Relaxed structures from a DFT study of Pt2B (P63/mmc)

They can include metastable forms and reference structures, such as a clean host or a free molecule. Learned potentials proposed many of the starting structures, and made any amorphous part.

A crystal (Pt2B), relaxed in rev-vdW-DF2:
{"group": "P6_3/mmc", "cell": {"a": 2.932, "c": 10.379}, "sites": [["B", "2c", "1/3", "2/3", 0.25], ["Pt", "4f", "1/3", "2/3", 0.6157]]}
